Relaxed structures from a DFT study of a regular C-C bond near the interface of SiO2 on the polar faces of 4H-SiC (model 4)

They can include metastable forms and reference structures, such as a clean host or a free molecule. Learned potentials proposed many of the starting structures, and made any amorphous part.

A periodic cell (C184H16O124Si236, charge +1, net moment 1 μB), relaxed in HSE06:
560
Lattice="10.6704 11.089 0 -11.524 11.089 0 -0.2095 -0.4619 25.8273" pbc="T T T"
C -0.882 9.211 0.568
C -1.307 20.3 0.567
C 0.762 3.331 0.728
C -2.212 4.124 0.662
C -3.923 9.961 0.681
C 7.175 9.962 0.68
C -9.879 11.481 0.732
C 1.217 11.482 0.734
C -1.787 12.212 0.736
C 9.311 12.213 0.735
C -4.815 13.007 0.703
C 6.283 13.008 0.704
C 0.333 14.418 0.731
C -2.641 15.214 0.661
C 2.945 5.534 0.798
C -0.041 6.282 0.781
C -3.05 7.031 0.81
C -6.028 7.736 0.845
C 5.07 7.737 0.846
C -8.913 8.564 0.778
C 2.185 8.564 0.778
C -6.917 10.665 0.763
C 4.181 10.665 0.764
C -7.754 13.663 0.85
C 3.342 13.663 0.85
C -5.602 15.804 0.823
C 5.496 15.803 0.822
C 2.518 16.622 0.798
C -0.468 17.37 0.781
C -3.477 18.12 0.81
Si 1.681 6.792 1.325
Si -1.327 7.521 1.327
Si 0.804 9.745 1.328
Si -2.179 10.457 1.266
Si 8.918 10.457 1.264
Si -5.207 11.239 1.268
Si 5.891 11.24 1.269
Si -3.074 13.463 1.31
Si 8.023 13.463 1.311
Si 1.255 17.88 1.324
Si -1.754 18.61 1.327
Si 0.378 20.834 1.327
Si 0.35 1.609 1.36
Si 2.478 3.818 1.373
Si -0.503 4.572 1.356
Si -3.471 5.305 1.392
Si 4.645 6.005 1.38
Si -4.327 8.24 1.396
Si 6.771 8.241 1.396
Si -8.175 11.93 1.395
Si 2.922 11.93 1.395
Si -0.078 12.697 1.363
Si 2.051 14.906 1.373
Si -0.931 15.66 1.358
Si -3.898 16.394 1.392
Si 4.219 17.093 1.379
Si -7.256 8.971 1.534
Si 3.841 8.971 1.535
Si -6.079 14.146 1.535
Si 5.018 14.146 1.534
C 0.364 1.6 3.248
C -0.494 4.559 3.249
C 1.664 6.792 3.236
C -1.332 7.525 3.232
C 0.795 9.726 3.229
C -2.185 10.461 3.191
C 8.912 10.461 3.19
C -5.172 11.218 3.205
C 5.925 11.218 3.206
C -0.063 12.688 3.25
C -3.053 13.44 3.223
C 8.044 13.44 3.223
C 1.237 17.881 3.235
C -1.759 18.614 3.232
C 0.368 20.814 3.229
C 2.49 3.814 3.27
C -3.472 5.294 3.279
C 4.657 6.017 3.279
C -4.32 8.258 3.279
C 6.777 8.258 3.279
C -8.169 11.935 3.281
C 2.929 11.935 3.282
C 2.063 14.902 3.271
C -0.921 15.648 3.25
C -3.899 16.384 3.279
C 4.23 17.106 3.279
C -7.287 8.986 3.366
C 3.81 8.987 3.367
C -6.046 14.149 3.367
C 5.051 14.149 3.366
Si -1.774 12.193 3.847
Si 9.323 12.193 3.846
Si 0.783 3.325 3.878
Si -2.192 4.062 3.883
Si 2.933 5.543 3.874
Si -0.052 6.292 3.857
Si -3.034 7.025 3.882
Si -6.01 7.742 3.924
Si 5.087 7.743 3.924
Si 2.076 8.5 3.895
Si -0.913 9.24 3.858
Si -3.893 9.986 3.855
Si 7.204 9.987 3.856
Si -6.866 10.727 3.903
Si 4.232 10.727 3.904
Si -9.882 11.451 3.875
Si 1.216 11.451 3.877
Si -4.741 12.922 3.893
Si 6.355 12.922 3.894
Si -7.764 13.663 3.92
Si 3.333 13.663 3.921
Si 0.356 14.414 3.879
Si -2.619 15.151 3.883
Si -5.597 15.888 3.922
Si 5.5 15.887 3.922
Si 2.506 16.631 3.874
Si -0.478 17.381 3.857
Si -3.461 18.115 3.882
Si 1.649 19.588 3.894
Si -1.34 20.329 3.858
C -1.771 12.192 5.748
C 9.325 12.192 5.747
C 0.786 3.321 5.762
C -2.19 4.056 5.77
C 2.931 5.543 5.761
C -0.057 6.284 5.75
C -3.04 7.02 5.77
C -6.021 7.753 5.796
C 5.077 7.754 5.797
C 2.073 8.503 5.775
C -0.913 9.243 5.751
C -3.895 9.985 5.754
C 7.202 9.985 5.755
C -6.872 10.724 5.784
C 4.226 10.724 5.785
C -9.878 11.454 5.763
C 1.22 11.454 5.764
C -4.742 12.925 5.782
C 6.355 12.926 5.782
C -7.748 13.666 5.792
C 3.35 13.666 5.794
C 0.36 14.41 5.763
C -2.617 15.144 5.771
C -5.596 15.888 5.795
C 5.501 15.888 5.795
C 2.505 16.632 5.761
C -0.483 17.373 5.75
C -3.467 18.109 5.771
C 1.646 19.591 5.774
C -1.341 20.332 5.751
Si 2.066 2.094 6.396
Si -0.915 2.823 6.399
Si 1.221 5.047 6.378
Si -1.762 5.783 6.389
Si -4.747 6.523 6.414
Si 3.359 7.266 6.395
Si 0.364 8.009 6.39
Si -2.619 8.749 6.387
Si 8.478 8.75 6.387
Si -5.595 9.486 6.408
Si 5.502 9.487 6.41
Si -8.588 10.229 6.394
Si 2.51 10.229 6.396
Si -0.489 10.967 6.386
Si 10.607 10.967 6.385
Si -3.466 11.697 6.406
Si 7.63 11.698 6.407
Si -6.451 12.44 6.414
Si 4.646 12.441 6.418
Si 1.64 13.183 6.399
Si -1.341 13.912 6.4
Si -4.316 14.651 6.412
Si 6.78 14.652 6.414
Si -7.312 15.397 6.392
Si 3.785 15.396 6.395
Si 0.794 16.136 6.379
Si -2.188 16.872 6.388
Si -5.174 17.613 6.413
Si 2.933 18.354 6.396
Si -0.063 19.098 6.389
C -0.06 -0.116 8.279
C 2.071 2.103 8.281
C -0.914 2.82 8.304
C -3.888 3.563 8.311
C 4.217 4.302 8.273
C 1.223 5.045 8.264
C -1.767 5.78 8.281
C -4.76 6.522 8.297
C 6.338 6.522 8.299
C -7.738 7.264 8.283
C 3.359 7.264 8.283
C 0.364 8.009 8.284
C -2.623 8.748 8.282
C 8.474 8.748 8.283
C -5.596 9.486 8.309
C 5.5 9.486 8.312
C -8.586 10.23 8.285
C 2.511 10.229 8.288
C -0.486 10.973 8.28
C -3.468 11.697 8.305
C 7.627 11.699 8.306
C -6.449 12.435 8.308
C 4.648 12.435 8.311
C 1.645 13.192 8.285
C -1.34 13.91 8.306
C -4.315 14.651 8.312
C 3.79 15.391 8.274
C 0.796 16.134 8.264
C -2.194 16.869 8.281
C -0.063 19.098 8.283
Si -1.344 1.096 8.938
Si 0.791 3.333 8.912
Si -2.18 4.06 8.934
Si -5.181 4.792 8.911
Si 2.934 5.528 8.876
Si -0.058 6.271 8.884
Si -3.055 7.016 8.892
Si -6.036 7.762 8.919
Si 5.06 7.763 8.918
Si -9.015 8.5 8.891
Si 2.081 8.501 8.893
Si -0.918 9.253 8.894
Si -3.889 9.978 8.936
Si 7.208 9.981 8.936
Si -6.883 10.709 8.934
Si 4.214 10.711 8.939
Si -9.87 11.469 8.886
Si 1.229 11.47 8.892
Si -1.769 12.184 8.938
Si -4.744 12.928 8.935
Si 6.352 12.931 8.942
Si -7.739 13.67 8.887
Si 3.36 13.671 8.896
Si 0.366 14.424 8.916
Si -2.606 15.149 8.932
Si -5.608 15.881 8.903
Si 2.508 16.616 8.879
Si -0.483 17.359 8.884
Si -3.48 18.105 8.889
Si -1.344 20.341 8.893
C 2.938 5.514 10.747
C 2.511 16.602 10.746
C -1.352 1.092 10.846
C 0.79 3.341 10.811
C -2.175 4.065 10.839
C -5.188 4.785 10.795
C -0.051 6.269 10.758
C -3.061 7.015 10.761
C -6.04 7.765 10.815
C 5.055 7.763 10.819
C -9.017 8.496 10.768
C 2.081 8.495 10.772
C -0.914 9.258 10.774
C -3.888 9.98 10.84
C 7.208 9.982 10.84
C -6.885 10.703 10.843
C 4.212 10.704 10.848
C -9.866 11.482 10.757
C 1.235 11.482 10.762
C -1.777 12.18 10.846
C -4.742 12.928 10.837
C 6.352 12.933 10.84
C -7.735 13.664 10.761
C 3.364 13.665 10.766
C 0.364 14.431 10.815
C -2.602 15.154 10.842
C -5.615 15.874 10.796
C -0.479 17.358 10.758
C -3.488 18.102 10.762
C -1.341 20.346 10.774
Si 1.664 6.749 11.349
Si -1.337 7.513 11.322
Si 1.241 17.838 11.347
Si -1.761 18.603 11.323
Si 0.364 1.607 11.405
Si 2.518 3.789 11.4
Si -3.486 5.289 11.412
Si -6.473 6.027 11.391
Si 4.621 6.027 11.383
Si -4.322 8.253 11.431
Si 6.776 8.256 11.422
Si -10.288 9.756 11.352
Si 0.808 9.757 11.354
Si -8.163 11.963 11.416
Si 2.939 11.971 11.43
Si -0.059 12.696 11.407
Si -6.053 14.141 11.414
Si 5.042 14.149 11.442
Si 2.097 14.877 11.411
Si -3.91 16.379 11.404
Si -2.615 2.347 11.487
Si -0.472 4.584 11.492
Si -7.339 8.974 11.477
Si 3.757 8.979 11.478
Si -2.184 10.445 11.517
Si 8.913 10.447 11.516
Si -5.173 11.202 11.473
Si 5.924 11.211 11.479
Si -3.037 13.433 11.482
Si -0.895 15.674 11.493
C -1.343 7.51 13.138
C -1.774 18.598 13.142
C 1.707 6.685 13.193
C -10.244 9.812 13.193
C 0.853 9.803 13.195
C 1.275 17.785 13.187
C 0.349 1.614 13.262
C 2.661 3.644 13.327
C -3.525 5.276 13.293
C -6.495 6.034 13.261
C 4.605 6.021 13.273
C -4.316 8.248 13.325
C 6.78 8.246 13.315
C 2.977 12.128 13.348
C -0.077 12.702 13.264
C 2.214 14.752 13.312
C -3.96 16.359 13.303
C -2.633 2.361 13.409
C -7.366 8.981 13.448
C -5.178 11.207 13.377
C 5.921 11.213 13.379
C -8.116 12.151 13.356
C -3.061 13.448 13.406
C -6.242 14.083 13.37
C 4.879 14.101 13.359
C -0.436 4.609 13.495
C 3.734 8.972 13.459
C -2.176 10.412 13.548
C 8.921 10.412 13.543
C -0.872 15.701 13.503
C -7.747 13.658 13.6
Si -2.994 7.014 13.816
C 3.352 13.666 13.773
Si -5.709 15.843 13.8
Si -3.422 18.113 13.813
Si -5.281 4.777 13.885
Si 2.931 5.45 13.872
Si 0.004 6.478 13.924
Si -6.01 7.711 13.923
Si 5.091 7.713 13.898
Si 1.901 8.423 13.92
Si -0.742 9.102 13.931
Si -9.856 11.521 13.864
Si 1.244 11.512 13.86
Si 2.51 16.548 13.868
Si -0.417 17.573 13.926
Si 1.477 19.518 13.913
Si -1.168 20.199 13.93
Si -1.319 1.11 13.993
Si 0.864 3.277 13.958
Si -2.228 4.115 14.015
Si -6.915 10.759 13.963
Si 4.188 10.762 13.968
Si -1.738 12.193 13.995
Si -4.788 12.932 13.983
Si 6.304 12.955 14.004
Si 0.441 14.372 13.957
Si -2.65 15.197 14.014
Si -3.962 9.938 14.07
Si 7.134 9.944 14.059
H 3.334 13.68 14.865
C 0.387 8.01 15.137
C -0.041 19.107 15.135
O -2.654 6.978 15.425
O -3.106 18.074 15.431
O -5.447 4.905 15.512
O 2.851 5.444 15.513
O 5.388 7.449 15.514
O -5.733 7.509 15.537
O -10.036 11.537 15.508
O 1.065 11.533 15.506
O 2.379 16.521 15.499
O -1.047 1.213 15.623
O 0.879 3.021 15.6
O -2.487 4.354 15.637
O -6.878 10.659 15.603
O 4.238 10.675 15.611
O -1.471 12.308 15.627
O -4.592 13.037 15.619
O 6.497 13.003 15.633
O 0.458 14.106 15.599
O -2.945 15.446 15.641
O -5.926 15.932 15.567
O 6.738 9.844 15.683
O -4.355 9.899 15.701
H -5.887 15.1 16.125
Si 0.461 1.54 16.162
H 0.388 8.069 16.218
Si 0.043 12.626 16.164
H -0.033 19.168 16.216
Si -2.649 5.746 16.481
Si -5.496 6.209 16.492
Si -3.05 16.844 16.478
Si 5.595 6.279 16.572
Si -5.686 10.223 16.611
Si 5.436 10.227 16.61
Si 2.869 5.5 17.12
Si 2.466 16.581 17.108
Si -4.801 12.942 17.211
Si 6.295 12.941 17.232
O -4.063 6.026 17.277
O -4.492 17.087 17.278
O -1.332 5.738 17.406
O -5.964 14.094 17.433
O -1.743 16.838 17.399
O 1.42 6.084 17.523
O -6.802 6.27 17.453
O 4.284 6.282 17.494
O 1.012 17.185 17.526
O -5.383 11.503 17.555
O 5.815 11.45 17.574
O 5.095 13.957 17.567
O 0.553 1.467 17.747
O 4.865 9.191 17.747
O 0.139 12.541 17.75
O -6.233 9.205 17.762
O 3.213 4.12 17.896
O 2.771 15.2 17.892
Si -0.047 6.204 18.241
O -3.552 13.105 18.224
O 7.585 13.111 18.207
Si -0.446 17.304 18.238
O -0.358 7.76 18.569
Si -7.027 14.529 18.619
Si 4.043 14.522 18.646
O -0.785 18.856 18.568
O -0.596 10.378 19.126
O -0.986 21.479 19.142
Si 0.249 0.888 19.217
Si -0.182 11.956 19.214
Si -6.518 9.587 19.326
Si 4.577 9.608 19.308
O -7.65 13.283 19.359
O -7.602 10.77 19.511
O 3.514 10.815 19.475
O 3.329 13.364 19.468
O -0.387 16.333 19.548
O 0.042 5.236 19.552
Si -0.025 8.949 19.613
O -6.091 15.38 19.64
Si -0.434 20.039 19.617
O -9.505 8.97 19.746
O 1.576 8.996 19.744
O 4.968 15.399 19.668
O -0.985 1.763 19.809
O -1.418 12.846 19.788
Si -3.031 13.043 19.783
Si 8.065 13.051 19.772
O -5.136 9.979 20.004
O 5.963 9.954 20.003
O 1.165 12.026 20.108
O -9.906 12.087 20.078
O 2.241 6.46 20.222
O -7.061 8.318 20.178
O 4.016 8.344 20.157
Si -8.291 12.06 20.169
Si 2.784 12.06 20.193
O 1.825 17.527 20.237
O -3.179 3.37 20.376
O -3.585 14.462 20.377
Si -8.563 7.989 20.619
Si 2.52 8.012 20.61
O -3.588 11.844 20.728
O 7.504 11.842 20.709
Si 1.075 5.455 20.761
Si -5.057 14.985 20.849
Si 6.016 14.981 20.847
Si 0.644 16.534 20.763
O -2.841 9.285 20.955
O 8.264 9.291 20.951
O -0.528 8.493 21.082
Si -4.042 10.336 21.097
Si 7.057 10.338 21.087
O -0.946 19.589 21.085
O 1.801 4.159 21.407
O 1.345 15.23 21.419
O -5.703 13.71 21.585
O 5.38 13.697 21.587
O -2.522 6.76 21.741
O -7.873 12.244 21.73
O -2.944 17.856 21.737
Si -1.942 8.267 21.811
O 3.225 12.187 21.757
O -4.961 16.252 21.837
Si -2.361 19.364 21.809
O -4.541 5.146 21.857
O 0.384 6.184 22.026
O -0.047 17.272 22.024
O -8.948 8.194 22.193
O 2.143 8.203 22.188
Si -6.938 13.294 22.516
Si 4.151 13.268 22.517
O -4.564 10.064 22.608
O 6.537 10.065 22.602
Si -4.033 17.207 22.749
Si -3.612 6.109 22.753
Si 2.443 4.378 22.901
O 3.362 14.618 22.927
O -7.709 14.655 22.923
Si 2.004 15.451 22.903
Si 1.378 7.028 23.02
Si 0.952 18.107 23.02
O 2.59 5.955 23.305
O 2.163 17.03 23.299
O -4.469 7.378 23.377
O 6.629 7.382 23.373
O -1.899 8.573 23.413
O -2.322 19.662 23.413
Si -4.861 8.941 23.747
Si 6.237 8.947 23.743
O -2.876 5.177 23.898
O -6.321 12.672 23.883
O 4.78 12.662 23.889
O -3.306 16.265 23.891
O -6.465 9.034 23.974
O 4.633 9.037 23.972
O 0.962 1.421 24.135
O -0.968 3.287 24.113
O 1.505 3.89 24.092
O -0.011 10.057 24.096
O 0.537 12.512 24.137
O -3.869 13.645 24.072
O 7.234 13.643 24.076
O -1.401 14.369 24.114
O 1.065 14.988 24.104
O -0.431 21.141 24.094
O 0.334 7.471 24.173
O -8.553 10.753 24.168
O 2.541 10.751 24.172
O -0.091 18.554 24.174
Si -0.717 8.681 24.528
Si -1.139 19.766 24.527
Si -2.445 3.743 24.596
Si -2.875 14.832 24.595
Si 0.472 2.847 24.709
Si -10.053 11.094 24.705
Si 1.043 11.095 24.707
Si 0.04 13.935 24.713
Si -7.635 9.629 24.902
Si 3.463 9.629 24.903
Si -5.253 13.378 24.88
Si 5.846 13.377 24.879
O -4.069 9.45 25.067
O 7.028 9.452 25.066
O -8.65 8.34 25.235
O 2.45 8.338 25.235
O 5.32 14.93 25.249
O -5.779 14.93 25.25
H 2.768 5.081 25.536
H -0.252 5.809 25.514
H -3.298 6.562 25.547
H -1.985 11.764 25.464
H 9.111 11.765 25.463
H 2.34 16.168 25.535
H -0.678 16.897 25.514
H -3.726 17.651 25.547
H -6.3 7.284 25.581
H 4.799 7.285 25.582
H -7.895 13.211 25.585
H 3.201 13.21 25.585
